Relaxed structures: MgSe/MgS0.3125Se0.4375Te0.25 on InP(001)

Each layer is strained to the substrate's lattice, and an alloy is one quasirandom cell.

A superlattice of the two layers (Mg48S7Se34Te7), relaxed in r2SCAN:
96
Lattice="8.3226 0 0 0 8.3226 0 0 0 36.2389" pbc="T T T"
Mg 0.042 4.184 0.731
Mg 8.313 8.296 0.686
Mg 4.133 4.174 0.945
Mg 4.169 8.305 0.91
Se 6.303 4.169 2.295
Se 2.02 8.312 2.295
Se 6.302 8.312 2.303
Se 2.025 4.17 2.36
Mg 2.053 2.061 3.808
Mg 6.271 2.082 3.789
Mg 6.27 6.238 3.808
Mg 2.055 6.259 3.827
Se 4.167 2.077 5.264
Se 8.318 2.077 5.323
Se 4.167 6.244 5.28
Se 8.318 6.244 5.336
Mg 4.164 0.004 6.777
Mg 8.321 0.003 6.815
Mg 0.001 4.157 6.812
Mg 4.161 4.157 6.773
Se 2.091 0.002 8.288
Se 6.232 0.002 8.286
Se 2.091 4.159 8.288
Se 6.232 4.159 8.287
Mg 2.083 2.08 9.785
Mg 6.24 2.078 9.779
Mg 2.083 6.242 9.782
Mg 6.24 6.245 9.776
Se 4.165 2.074 11.274
Se 8.319 2.075 11.276
Se 4.165 6.249 11.272
Se 8.319 6.248 11.273
Mg 0.001 0 12.782
Mg 4.16 0 12.774
Mg 4.181 4.161 12.751
Mg 8.301 4.162 12.76
Se 2.086 4.16 14.207
Se 2.086 0.002 14.278
Se 6.236 0.002 14.275
Se 6.234 4.161 14.278
Mg 2.094 2.119 15.732
Mg 2.094 6.204 15.726
Mg 6.225 2.076 15.779
Mg 6.224 6.25 15.774
Se 0.02 2.114 17.223
Se 0.02 6.209 17.211
Se 4.136 2.115 17.279
Se 4.135 6.211 17.268
Mg 0.162 8.317 18.64
Mg 3.987 8.316 18.716
Mg 4.206 4.171 18.836
Mg 8.274 4.168 18.759
Se 2.041 4.177 20.25
S 6.276 4.176 20.209
S 2.039 8.313 20.212
Te 6.27 8.308 20.214
Mg 1.973 2.006 21.64
Mg 6.339 2.255 21.724
Mg 1.965 6.323 21.688
Mg 6.351 6.066 21.774
Se 0.012 2.081 23.286
Te 4.141 2.074 23.315
Se 0.014 6.25 23.368
Te 4.142 6.255 23.368
Mg 0.019 4.124 24.815
Mg 8.245 0.048 24.86
Mg 4.233 0.027 25.12
Mg 4.158 4.142 25.073
Se 2.006 0.071 26.412
S 6.314 0.06 26.426
Se 2.009 4.102 26.415
Se 6.322 4.096 26.425
Mg 6.371 6.306 27.736
Mg 1.957 6.236 27.771
Mg 6.264 2.008 27.97
Mg 2.068 2.105 28.001
S 0.004 2.087 29.347
S 4.161 2.093 29.348
Te 4.169 6.225 29.354
Se 8.319 6.226 29.367
Mg 0.151 0.067 30.722
Mg 8.259 4.081 30.794
Mg 3.998 0.173 30.864
Mg 4.232 3.983 30.942
S 2.022 0.042 32.307
Te 6.29 0.037 32.342
Se 2.027 4.112 32.291
S 6.301 4.112 32.304
Mg 1.972 6.296 33.687
Mg 1.941 2.019 33.779
Mg 6.353 6.051 33.812
Mg 6.373 2.263 33.905
Te 4.125 2.095 35.433
Se 0.036 6.217 35.39
Te 4.129 6.222 35.385
Se 0.033 2.1 35.479
